Relaxed structures from a DFT study of these cases:
- (cyclopentadienyl)trimethoxohafnium adsorbed on a full inhibitor layer of acetic acid (bound by AcOH → C2H3O2* + ½ H2; 7.6 per nm²) on bare Ru(0001)
- the reaction HfCp(OMe)3 → Hf(C5H5)(OMe)2* + OMe* (HfCp(OMe)3 = (cyclopentadienyl)trimethoxohafnium) at a full inhibitor layer of acetic acid (bound by AcOH → C2H3O2* + ½ H2; 7.6 per nm²) on bare Ru(0001)
- the reaction [C2H3O2]* + HfCp(OMe)3 → OMe* + [C2H3O2]Hf(C5H5)(OMe)2* (HfCp(OMe)3 = (cyclopentadienyl)trimethoxohafnium) at a full inhibitor layer of acetic acid (bound by AcOH → C2H3O2* + ½ H2; 7.6 per nm²) on bare Ru(0001)
- (cyclopentadienyl)trimethoxohafnium adsorbed on a full inhibitor layer of acetic acid (bound by AcOH → C2H3O2* + ½ H2; 7.6 per nm²), less one molecule per cell, on bare Ru(0001)
- the reaction [C2H3O2]* + HfCp(OMe)3 → OMe* + [C2H3O2]Hf(C5H5)(OMe)2* (HfCp(OMe)3 = (cyclopentadienyl)trimethoxohafnium) at a full inhibitor layer of acetic acid (bound by AcOH → C2H3O2* + ½ H2; 7.6 per nm²), less one molecule per cell, on bare Ru(0001)
- the reaction HfCp(OMe)3 → C8H13HfO3* + H* (by C-H scission; HfCp(OMe)3 = (cyclopentadienyl)trimethoxohafnium) at a full inhibitor layer of acetic acid (bound by AcOH → C2H3O2* + ½ H2; 7.6 per nm²), less one molecule per cell, on bare Ru(0001)
- the reaction HfCp(OMe)3 → Hf(C5H5)(OMe)2* + OMe* (HfCp(OMe)3 = (cyclopentadienyl)trimethoxohafnium) at a full inhibitor layer of acetic acid (bound by AcOH → C2H3O2* + ½ H2; 7.6 per nm²), less one molecule per cell, on bare Ru(0001)

They can include metastable forms and reference structures, such as a clean host or a free molecule. Learned potentials proposed many of the starting structures, and made any amorphous part.

A slab (C30H47HfO25Ru100), relaxed in r2SCAN+rVV10 with the first 50 atoms held:
203
Lattice="13.485 0 0 -6.7425 11.6784 0 0 0 30" pbc="T T F"
Ru 0 1.557 6
Ru 2.697 1.557 6
Ru 5.394 1.557 6
Ru 8.091 1.557 6
Ru 10.788 1.557 6
Ru -1.349 3.893 6
Ru 1.348 3.893 6
Ru 4.045 3.893 6
Ru 6.742 3.893 6
Ru 9.439 3.893 6
Ru -2.697 6.229 6
Ru 0 6.229 6
Ru 2.697 6.229 6
Ru 5.394 6.229 6
Ru 8.091 6.229 6
Ru -4.046 8.564 6
Ru -1.349 8.564 6
Ru 1.348 8.564 6
Ru 4.045 8.564 6
Ru 6.742 8.564 6
Ru -5.394 10.9 6
Ru -2.697 10.9 6
Ru 0 10.9 6
Ru 2.697 10.9 6
Ru 5.394 10.9 6
Ru 1.348 0.779 8.126
Ru 4.045 0.779 8.126
Ru 6.742 0.779 8.126
Ru 9.439 0.779 8.126
Ru 12.136 0.779 8.126
Ru 0 3.114 8.126
Ru 2.697 3.114 8.126
Ru 5.394 3.114 8.126
Ru 8.091 3.114 8.126
Ru 10.788 3.114 8.126
Ru -1.349 5.45 8.126
Ru 1.348 5.45 8.126
Ru 4.045 5.45 8.126
Ru 6.742 5.45 8.126
Ru 9.439 5.45 8.126
Ru -2.697 7.786 8.126
Ru 0 7.786 8.126
Ru 2.697 7.786 8.126
Ru 5.394 7.786 8.126
Ru 8.091 7.786 8.126
Ru -4.046 10.121 8.126
Ru -1.349 10.121 8.126
Ru 1.348 10.121 8.126
Ru 4.045 10.121 8.126
Ru 6.742 10.121 8.126
Ru 0.004 1.564 10.245
Ru 4.053 3.889 10.25
Ru 2.688 6.226 10.246
Ru 5.389 6.226 10.247
Ru -4.047 8.556 10.249
Ru 4.048 8.565 10.242
Ru 6.747 8.562 10.245
Ru -5.394 10.898 10.246
Ru 5.397 10.906 10.239
Ru 2.703 1.552 10.256
Ru 5.4 1.552 10.26
Ru 8.091 1.554 10.259
Ru 10.79 1.561 10.261
Ru -1.35 3.893 10.258
Ru 1.352 3.897 10.254
Ru 6.748 3.895 10.259
Ru 9.439 3.89 10.269
Ru -2.705 6.228 10.253
Ru -0.005 6.23 10.253
Ru 8.088 6.228 10.256
Ru -1.352 8.566 10.258
Ru 1.351 8.566 10.252
Ru -2.699 10.894 10.258
Ru -0.003 10.897 10.261
Ru 2.7 10.902 10.259
Ru 5.428 7.799 12.245
Ru 1.349 0.742 12.284
Ru 6.776 0.747 12.304
Ru 4.068 0.783 12.301
Ru 9.489 0.788 12.312
Ru 12.144 0.775 12.282
Ru 0.036 3.112 12.292
Ru 2.679 3.12 12.288
Ru 5.394 3.08 12.297
Ru 8.098 3.121 12.303
Ru 10.818 3.141 12.311
Ru -1.374 5.447 12.284
Ru 4.04 5.449 12.275
Ru 1.335 5.483 12.298
Ru 6.683 5.482 12.315
Ru 9.388 5.454 12.315
Ru -2.708 7.792 12.3
Ru 0.024 7.775 12.288
Ru 2.741 7.806 12.287
Ru 8.063 7.796 12.272
Ru -4.095 10.119 12.299
Ru -1.374 10.094 12.306
Ru 1.345 10.133 12.296
Ru 4.079 10.09 12.287
Ru 6.732 10.089 12.252
O 12.029 0.732 14.332
O 8.141 3.294 14.35
O -1.459 5.336 14.337
O 4.105 5.464 14.323
O 0.174 7.646 14.342
O 1.331 0.518 14.35
O 6.941 0.549 14.362
O 9.784 0.811 14.386
O 4.184 0.922 14.375
O 5.309 2.867 14.358
O 0.253 3.089 14.356
O 2.492 3.127 14.354
O 11.008 3.341 14.402
O 9.108 5.327 14.399
O 6.339 5.531 14.408
O 1.294 5.705 14.369
O 3.008 7.947 14.368
O -2.656 7.951 14.364
O 4.209 9.836 14.363
O -1.514 9.889 14.368
O -4.31 10.25 14.381
O 1.297 10.272 14.369
C 10.921 0.784 14.934
C 4.77 1.886 14.939
C 1.374 3.077 14.931
C -1.931 4.34 14.945
C 8.548 4.328 14.942
C 5.195 5.482 14.949
C 0.789 6.714 14.928
C -2.088 8.921 14.938
C 3.651 8.863 14.947
C -4.903 11.21 14.947
C 0.75 11.253 14.942
H 7.045 8.775 15.25
H 7.405 7.054 15.48
H 8.657 8.265 15.783
C 7.59 8.053 15.874
C 10.988 0.794 16.434
C 4.856 1.878 16.439
C 1.375 3.03 16.431
C 8.373 4.33 16.435
C -1.835 4.4 16.442
C 5.111 5.494 16.447
C 0.909 6.838 16.42
C 3.816 8.79 16.438
C -2.079 8.93 16.439
C -5.086 11.162 16.436
C 0.731 11.271 16.442
H 11.882 1.328 16.749
H 5.906 1.943 16.723
H 7.434 3.84 16.674
H -0.794 4.552 16.716
H 1.126 7.875 16.671
H 4.844 9.039 16.703
H -6.157 11.174 16.654
H 7.914 0.526 16.794
H 0.483 2.525 16.795
H 2.268 2.527 16.793
H 4.347 2.757 16.834
H 1.388 4.053 16.811
H 5.611 4.613 16.846
H -2.404 5.264 16.791
H 8.393 5.343 16.834
H 4.067 5.486 16.752
H 1.699 6.193 16.798
H 3.565 7.805 16.817
H -2.703 8.13 16.835
H -1.053 8.801 16.784
H -2.432 9.9 16.793
H -0.305 11.236 16.778
H 4.328 11.444 16.792
H 2.097 0.371 16.889
H 4.415 0.973 16.851
H 10.096 1.25 16.86
H 11.28 3.493 16.91
H 9.173 3.743 16.886
H 5.617 6.373 16.852
H -0.041 6.569 16.885
H 3.163 9.528 16.908
H -4.648 10.264 16.862
H 1.273 10.422 16.851
O 7.156 8.15 17.207
H 9.548 6.78 18.572
H -0.087 0.581 18.7
Hf 6.916 8.452 19.075
H -3.54 9.384 19.093
O 6.34 10.292 19.198
H 4.464 5.571 19.343
C 9.145 7.327 19.411
O 5.336 7.423 19.495
C 6.34 11.637 19.546
C -4.141 8.704 19.679
H 12.078 0.278 19.846
C 4.597 6.391 20.059
H 0.281 0.156 20.382
H 3.604 6.748 20.354
C 8.286 6.808 20.404
H 7.927 5.79 20.465
C -4.867 9.028 20.852
H 5.09 5.984 20.952
C 7.961 7.861 21.298
H -4.927 10.004 21.309
H 7.309 7.786 22.156

A slab (C30H47HfO25Ru100), relaxed in r2SCAN+rVV10 with the first 50 atoms held:
203
Lattice="13.485 0 0 -6.7425 11.6784 0 0 0 30" pbc="T T F"
Ru 0 1.557 6
Ru 2.697 1.557 6
Ru 5.394 1.557 6
Ru 8.091 1.557 6
Ru 10.788 1.557 6
Ru -1.349 3.893 6
Ru 1.348 3.893 6
Ru 4.045 3.893 6
Ru 6.742 3.893 6
Ru 9.439 3.893 6
Ru -2.697 6.229 6
Ru 0 6.229 6
Ru 2.697 6.229 6
Ru 5.394 6.229 6
Ru 8.091 6.229 6
Ru -4.046 8.564 6
Ru -1.349 8.564 6
Ru 1.348 8.564 6
Ru 4.045 8.564 6
Ru 6.742 8.564 6
Ru -5.394 10.9 6
Ru -2.697 10.9 6
Ru 0 10.9 6
Ru 2.697 10.9 6
Ru 5.394 10.9 6
Ru 1.348 0.779 8.126
Ru 4.045 0.779 8.126
Ru 6.742 0.779 8.126
Ru 9.439 0.779 8.126
Ru 12.136 0.779 8.126
Ru 0 3.114 8.126
Ru 2.697 3.114 8.126
Ru 5.394 3.114 8.126
Ru 8.091 3.114 8.126
Ru 10.788 3.114 8.126
Ru -1.349 5.45 8.126
Ru 1.348 5.45 8.126
Ru 4.045 5.45 8.126
Ru 6.742 5.45 8.126
Ru 9.439 5.45 8.126
Ru -2.697 7.786 8.126
Ru 0 7.786 8.126
Ru 2.697 7.786 8.126
Ru 5.394 7.786 8.126
Ru 8.091 7.786 8.126
Ru -4.046 10.121 8.126
Ru -1.349 10.121 8.126
Ru 1.348 10.121 8.126
Ru 4.045 10.121 8.126
Ru 6.742 10.121 8.126
Ru 0.005 1.564 10.244
Ru 1.35 3.895 10.25
Ru 4.05 3.888 10.242
Ru 2.687 6.225 10.236
Ru 5.396 6.223 10.246
Ru 4.044 8.566 10.246
Ru 6.759 8.556 10.223
Ru -5.393 10.894 10.249
Ru -2.7 10.895 10.249
Ru 5.395 10.909 10.247
Ru 2.7 1.553 10.25
Ru 5.4 1.553 10.25
Ru 8.094 1.557 10.251
Ru 10.794 1.565 10.258
Ru -1.348 3.896 10.258
Ru 6.748 3.894 10.259
Ru 9.441 3.894 10.264
Ru -2.709 6.232 10.276
Ru -0.008 6.229 10.251
Ru 8.093 6.233 10.279
Ru -4.049 8.546 10.274
Ru -1.355 8.561 10.254
Ru 1.347 8.565 10.252
Ru -0.001 10.895 10.251
Ru 2.699 10.903 10.256
Ru 5.412 7.788 12.244
Ru 1.353 0.743 12.278
Ru 6.78 0.749 12.284
Ru 4.07 0.782 12.285
Ru 9.493 0.792 12.301
Ru 12.146 0.781 12.282
Ru 0.04 3.11 12.293
Ru 2.684 3.117 12.282
Ru 5.391 3.077 12.286
Ru 8.1 3.112 12.292
Ru 10.824 3.143 12.309
Ru -1.36 5.441 12.295
Ru 6.678 5.45 12.32
Ru 1.338 5.476 12.285
Ru 4.039 5.45 12.254
Ru 0.026 7.768 12.292
Ru 2.729 7.803 12.274
Ru -4.07 10.138 12.296
Ru -1.365 10.106 12.279
Ru 1.343 10.136 12.297
Ru 4.055 10.101 12.279
Ru 6.734 10.102 12.258
Ru 9.385 5.413 12.365
Ru -2.666 7.817 12.362
Ru 7.988 7.836 12.404
H 9.35 7.076 13.207
H 5.895 7.944 14.164
H 6.721 9.534 14.196
O 1.384 0.525 14.339
O 6.972 0.592 14.333
O 12.042 0.727 14.33
O 5.323 2.845 14.346
O 2.517 3.114 14.349
O 8.132 3.178 14.344
O 4.101 5.447 14.281
O 1.314 5.662 14.346
O 2.964 7.953 14.339
C 6.942 8.409 14.252
O -1.41 9.99 14.321
O 9.799 0.829 14.369
O 4.212 0.9 14.354
O 0.277 3.068 14.357
O 11.043 3.312 14.4
O -1.441 5.317 14.352
O 6.337 5.425 14.417
O 0.234 7.624 14.355
O -2.458 8.009 14.444
O 4.11 9.877 14.355
O -4.203 10.283 14.367
O 1.318 10.312 14.383
O 9.131 5.188 14.455
C 10.933 0.795 14.924
C 4.829 1.839 14.922
C 1.4 3.054 14.928
C -1.895 4.306 14.95
C 5.181 5.309 14.915
C 0.83 6.671 14.924
C 3.552 8.899 14.925
C -1.854 8.988 14.946
C -4.747 11.272 14.928
C 0.829 11.338 14.931
C 8.556 4.186 14.964
O 7.268 8.203 15.602
C 10.976 0.817 16.423
C 5.006 1.751 16.412
C 1.41 2.99 16.428
C 8.357 4.204 16.45
C -1.755 4.326 16.445
C 5.019 5.058 16.377
C 0.97 6.737 16.418
C 3.639 8.825 16.417
C -1.586 9.007 16.417
C -4.683 11.345 16.417
C 0.954 11.489 16.42
H 7.978 0.838 16.64
H 4.011 4.691 16.56
H -0.509 9.086 16.55
H 2.824 0.392 16.691
H 4.867 0.726 16.744
H 6.006 2.09 16.67
H 5.755 4.346 16.734
H -0.696 4.357 16.683
H 7.767 5.088 16.682
H 1.815 6.129 16.738
H 1.12 7.767 16.73
H 3.728 7.791 16.733
H 11.969 1.112 16.755
H 10.216 1.494 16.811
H 0.528 2.466 16.792
H 2.308 2.49 16.777
H 7.834 3.308 16.777
H 1.413 4.008 16.823
H -2.206 5.238 16.837
H 2.722 9.228 16.847
H 4.484 9.404 16.781
H -2.038 9.902 16.848
H -4.401 10.378 16.822
H 1.698 10.81 16.823
H 4.026 11.493 16.797
H -5.638 11.659 16.827
H 4.29 2.4 16.916
H 11.287 3.45 16.908
H 5.168 5.997 16.905
H 0.054 6.373 16.886
H -1.95 8.11 16.907
H -0.006 11.286 16.891
H 9.308 4.287 16.969
H -3.704 6.769 17.169
Hf 7.19 8.312 17.563
O 6.547 10.098 17.976
C 9.326 7.171 18.064
O 5.6 7.431 18.216
H -3.363 9.252 18.159
C -4.021 8.498 18.548
H 8.052 5.497 18.806
H 3.945 6.401 18.847
H 12.678 0.151 18.893
C 8.4 6.513 18.909
H 4.824 10.454 19.047
C 5.883 10.742 19.021
C 4.919 6.743 19.218
H 5.481 5.861 19.551
C -4.845 8.645 19.689
C 7.99 7.423 19.913
H 6.323 10.493 19.995
H 4.743 7.39 20.085
H -4.96 9.548 20.268
H 7.268 7.22 20.689

A slab (C30H47HfO25Ru100), relaxed in r2SCAN+rVV10 with the first 50 atoms held:
203
Lattice="13.485 0 0 -6.7425 11.6784 0 0 0 30" pbc="T T F"
Ru 0 1.557 6
Ru 2.697 1.557 6
Ru 5.394 1.557 6
Ru 8.091 1.557 6
Ru 10.788 1.557 6
Ru -1.349 3.893 6
Ru 1.348 3.893 6
Ru 4.045 3.893 6
Ru 6.742 3.893 6
Ru 9.439 3.893 6
Ru -2.697 6.229 6
Ru 0 6.229 6
Ru 2.697 6.229 6
Ru 5.394 6.229 6
Ru 8.091 6.229 6
Ru -4.046 8.564 6
Ru -1.349 8.564 6
Ru 1.348 8.564 6
Ru 4.045 8.564 6
Ru 6.742 8.564 6
Ru -5.394 10.9 6
Ru -2.697 10.9 6
Ru 0 10.9 6
Ru 2.697 10.9 6
Ru 5.394 10.9 6
Ru 1.348 0.779 8.126
Ru 4.045 0.779 8.126
Ru 6.742 0.779 8.126
Ru 9.439 0.779 8.126
Ru 12.136 0.779 8.126
Ru 0 3.114 8.126
Ru 2.697 3.114 8.126
Ru 5.394 3.114 8.126
Ru 8.091 3.114 8.126
Ru 10.788 3.114 8.126
Ru -1.349 5.45 8.126
Ru 1.348 5.45 8.126
Ru 4.045 5.45 8.126
Ru 6.742 5.45 8.126
Ru 9.439 5.45 8.126
Ru -2.697 7.786 8.126
Ru 0 7.786 8.126
Ru 2.697 7.786 8.126
Ru 5.394 7.786 8.126
Ru 8.091 7.786 8.126
Ru -4.046 10.121 8.126
Ru -1.349 10.121 8.126
Ru 1.348 10.121 8.126
Ru 4.045 10.121 8.126
Ru 6.742 10.121 8.126
Ru 0.007 1.566 10.242
Ru 2.701 1.553 10.25
Ru 5.4 1.553 10.249
Ru 8.096 1.554 10.248
Ru 1.351 3.894 10.249
Ru 4.05 3.888 10.244
Ru 2.69 6.225 10.238
Ru 5.394 6.217 10.241
Ru 4.039 8.569 10.237
Ru 6.765 8.555 10.206
Ru 5.392 10.908 10.24
Ru 10.792 1.566 10.256
Ru -1.347 3.898 10.259
Ru 6.746 3.893 10.252
Ru 9.444 3.898 10.262
Ru -2.71 6.232 10.287
Ru -0.01 6.23 10.251
Ru 8.095 6.234 10.282
Ru -4.047 8.546 10.28
Ru -1.358 8.56 10.26
Ru 1.347 8.564 10.254
Ru -5.388 10.895 10.251
Ru -2.699 10.892 10.253
Ru -0.003 10.891 10.254
Ru 2.696 10.904 10.257
Ru 5.413 7.79 12.219
Ru 6.733 10.1 12.246
Ru 1.354 0.743 12.277
Ru 6.782 0.748 12.28
Ru 4.072 0.784 12.281
Ru 9.499 0.795 12.307
Ru 12.15 0.78 12.269
Ru 0.042 3.109 12.293
Ru 2.686 3.116 12.281
Ru 5.392 3.079 12.287
Ru 8.096 3.111 12.27
Ru 10.826 3.145 12.307
Ru -1.357 5.441 12.301
Ru 4.043 5.449 12.262
Ru 6.68 5.446 12.315
Ru 1.342 5.476 12.276
Ru 0.03 7.767 12.294
Ru 2.734 7.806 12.278
Ru -4.072 10.137 12.31
Ru -1.366 10.106 12.288
Ru 1.343 10.136 12.299
Ru 4.051 10.103 12.278
Ru 9.378 5.415 12.385
Ru -2.673 7.817 12.382
Ru 7.987 7.829 12.398
H 9.338 7.074 13.248
H 5.679 8.037 13.987
C 6.781 8.442 14.109
H 6.614 9.599 14.076
O 1.405 0.555 14.335
O 6.981 0.602 14.329
O 12.075 0.727 14.304
O 4.217 0.905 14.344
O 8.11 3.12 14.294
O 4.13 5.472 14.299
O 1.335 5.652 14.327
O -1.389 10.007 14.336
O 9.834 0.842 14.393
O 5.331 2.848 14.357
O 0.285 3.088 14.36
O 2.527 3.132 14.35
O 11.049 3.314 14.396
O -1.442 5.321 14.36
O 6.37 5.439 14.413
O 0.261 7.612 14.36
O 2.964 7.965 14.353
O 4.089 9.9 14.368
O -4.207 10.3 14.404
O 1.324 10.323 14.386
O 9.103 5.118 14.521
O -2.417 8.021 14.48
C 10.978 0.803 14.924
C 4.841 1.836 14.923
C 1.408 3.118 14.928
C 5.219 5.378 14.925
C 0.86 6.656 14.92
C 3.522 8.928 14.942
C -4.685 11.339 14.939
C 0.855 11.362 14.93
C 8.564 4.072 14.977
C -1.928 4.325 14.956
C -1.769 8.983 14.969
O 6.927 8.221 15.461
H 9.16 6.469 16.339
C 11.114 0.839 16.417
C 5.016 1.704 16.41
C 1.404 3.177 16.429
C 5.064 5.185 16.4
C 1.021 6.685 16.413
C -1.345 8.949 16.41
C 3.553 8.887 16.439
H -3.822 9.01 16.405
H -0.268 9.088 16.406
C -4.527 11.519 16.415
C 1.034 11.536 16.411
C 8.437 3.842 16.457
H 4.603 4.211 16.548
C -1.896 4.383 16.456
H 2.243 0.898 16.647
H 7.81 0.92 16.64
H 5.083 0.65 16.667
H 11.894 1.557 16.668
H 5.913 2.228 16.728
H 8.876 2.869 16.677
H 7.378 3.787 16.7
H 1.12 4.183 16.728
H 1.913 6.125 16.689
H 1.953 11.058 16.736
H 0.677 2.474 16.833
H 2.394 2.982 16.832
H -0.864 4.291 16.785
H -2.271 5.354 16.783
H 4.385 5.937 16.793
H 1.102 7.703 16.773
H 3.751 7.878 16.79
H 2.573 9.176 16.818
H 4.297 9.571 16.839
H -3.616 11.042 16.763
H 4.716 11.539 16.753
H 10.183 1.097 16.913
H 4.159 2.124 16.936
H 11.009 3.584 16.904
H 6.009 5.243 16.931
H 0.144 6.235 16.88
H -1.606 8.009 16.886
H -5.387 11.077 16.919
H 0.197 11.092 16.948
H -1.789 9.776 16.967
H 8.92 4.603 17.055
C 9.09 7.065 17.24
C -4.108 8.447 17.276
Hf 6.988 8.31 17.421
O 6.424 10.106 17.904
O 5.63 7.314 18.38
H -0.05 0.385 18.468
C 8.595 6.697 18.514
C -4.395 8.929 18.575
H 8.242 5.719 18.809
H -4.299 9.951 18.912
C 6.373 11.1 18.882
H 4.792 5.564 19.054
C 8.598 7.847 19.341
H 5.349 11.216 19.256
C 5.255 6.485 19.43
H 7.021 10.861 19.734
H 6.116 6.201 20.049
H 4.525 6.989 20.074
H 8.258 7.894 20.365

A slab (C22H33O22Ru100), relaxed in r2SCAN+rVV10 with the first 50 atoms held:
177
Lattice="13.485 0 0 -6.7425 11.6784 0 0 0 25" pbc="T T F"
Ru 0 1.557 6
Ru 2.697 1.557 6
Ru 5.394 1.557 6
Ru 8.091 1.557 6
Ru 10.788 1.557 6
Ru -1.349 3.893 6
Ru 1.348 3.893 6
Ru 4.045 3.893 6
Ru 6.742 3.893 6
Ru 9.439 3.893 6
Ru -2.697 6.229 6
Ru 0 6.229 6
Ru 2.697 6.229 6
Ru 5.394 6.229 6
Ru 8.091 6.229 6
Ru -4.046 8.564 6
Ru -1.349 8.564 6
Ru 1.348 8.564 6
Ru 4.045 8.564 6
Ru 6.742 8.564 6
Ru -5.394 10.9 6
Ru -2.697 10.9 6
Ru 0 10.9 6
Ru 2.697 10.9 6
Ru 5.394 10.9 6
Ru 1.348 0.779 8.126
Ru 4.045 0.779 8.126
Ru 6.742 0.779 8.126
Ru 9.439 0.779 8.126
Ru 12.136 0.779 8.126
Ru 0 3.114 8.126
Ru 2.697 3.114 8.126
Ru 5.394 3.114 8.126
Ru 8.091 3.114 8.126
Ru 10.788 3.114 8.126
Ru -1.349 5.45 8.126
Ru 1.348 5.45 8.126
Ru 4.045 5.45 8.126
Ru 6.742 5.45 8.126
Ru 9.439 5.45 8.126
Ru -2.697 7.786 8.126
Ru 0 7.786 8.126
Ru 2.697 7.786 8.126
Ru 5.394 7.786 8.126
Ru 8.091 7.786 8.126
Ru -4.046 10.121 8.126
Ru -1.349 10.121 8.126
Ru 1.348 10.121 8.126
Ru 4.045 10.121 8.126
Ru 6.742 10.121 8.126
Ru 0.004 1.562 10.248
Ru 5.387 6.225 10.248
Ru -4.046 8.557 10.248
Ru 4.048 8.565 10.243
Ru 6.746 8.562 10.243
Ru -5.395 10.899 10.245
Ru 5.396 10.907 10.241
Ru 2.702 1.553 10.259
Ru 5.399 1.553 10.262
Ru 8.089 1.555 10.259
Ru 10.79 1.561 10.261
Ru -1.349 3.892 10.257
Ru 1.352 3.897 10.256
Ru 4.051 3.89 10.253
Ru 6.747 3.895 10.261
Ru 9.438 3.889 10.268
Ru -2.704 6.228 10.25
Ru -0.003 6.231 10.254
Ru 2.69 6.225 10.25
Ru 8.087 6.227 10.255
Ru -1.35 8.566 10.259
Ru 1.351 8.566 10.254
Ru -2.699 10.895 10.26
Ru -0.005 10.898 10.263
Ru 2.698 10.902 10.258
Ru 5.429 7.802 12.244
Ru 6.728 10.089 12.25
Ru 1.349 0.739 12.29
Ru 6.772 0.747 12.306
Ru 4.064 0.782 12.305
Ru 9.483 0.79 12.306
Ru 12.14 0.776 12.289
Ru 0.035 3.11 12.293
Ru 2.678 3.121 12.292
Ru 5.393 3.083 12.301
Ru 8.095 3.125 12.304
Ru 10.818 3.141 12.31
Ru -1.371 5.445 12.283
Ru 4.047 5.449 12.285
Ru 1.338 5.481 12.301
Ru 6.689 5.49 12.313
Ru 9.393 5.452 12.31
Ru -2.705 7.79 12.295
Ru 0.024 7.774 12.291
Ru 2.74 7.806 12.289
Ru 8.065 7.796 12.27
Ru -4.097 10.115 12.293
Ru -1.378 10.092 12.312
Ru 1.342 10.133 12.298
Ru 4.074 10.093 12.288
O 12.003 0.743 14.347
O -1.448 5.331 14.334
O 4.149 5.469 14.344
O 0.169 7.641 14.345
O 1.319 0.479 14.364
O 6.929 0.549 14.365
O 9.758 0.823 14.372
O 4.177 0.927 14.378
O 5.308 2.871 14.362
O 0.251 3.069 14.356
O 2.489 3.121 14.356
O 8.135 3.317 14.351
O 11.01 3.342 14.402
O 9.129 5.338 14.386
O 6.382 5.649 14.411
O 1.297 5.703 14.37
O -2.673 7.937 14.35
O 3.012 7.948 14.372
O -1.551 9.886 14.376
O 4.189 9.854 14.369
O -4.408 10.161 14.372
O 1.287 10.272 14.37
C 10.889 0.802 14.933
C 4.77 1.887 14.941
C 1.371 3.046 14.932
C -1.917 4.335 14.943
C 8.564 4.348 14.937
C 0.782 6.707 14.93
C -2.14 8.919 14.936
C 3.652 8.867 14.946
C -4.992 11.125 14.943
C 0.742 11.255 14.944
C 5.244 5.542 14.955
C 10.91 0.823 16.434
C 4.854 1.874 16.441
C 1.379 2.931 16.428
C 8.412 4.349 16.431
C -1.799 4.386 16.439
C 0.891 6.824 16.423
C 3.846 8.772 16.435
C -2.2 8.938 16.436
C -5.226 11.021 16.423
C 0.736 11.272 16.444
C 5.182 5.518 16.457
H -6.243 11.344 16.646
H 5.89 2.038 16.737
H 2.181 2.266 16.738
H 7.436 3.943 16.681
H -0.752 4.532 16.693
H 1.128 7.855 16.679
H 4.877 9.026 16.684
H 7.852 0.554 16.797
H 4.501 0.924 16.84
H 11.874 1.18 16.789
H 10.102 1.449 16.81
H 0.425 2.556 16.788
H 4.253 2.69 16.842
H 5.511 4.539 16.8
H -2.358 5.248 16.805
H 8.53 5.349 16.841
H 4.159 5.674 16.789
H 1.657 6.154 16.808
H 3.603 7.777 16.794
H -2.91 8.197 16.797
H -1.206 8.714 16.827
H -2.482 9.934 16.778
H -5.061 10.003 16.766
H 1.339 10.462 16.845
H -0.292 11.158 16.788
H 4.012 11.486 16.8
H 2.202 0.014 16.947
H 11.322 3.476 16.905
H 9.163 3.687 16.862
H 1.571 3.916 16.86
H 5.851 6.266 16.882
H -0.072 6.58 16.875
H 3.196 9.49 16.936
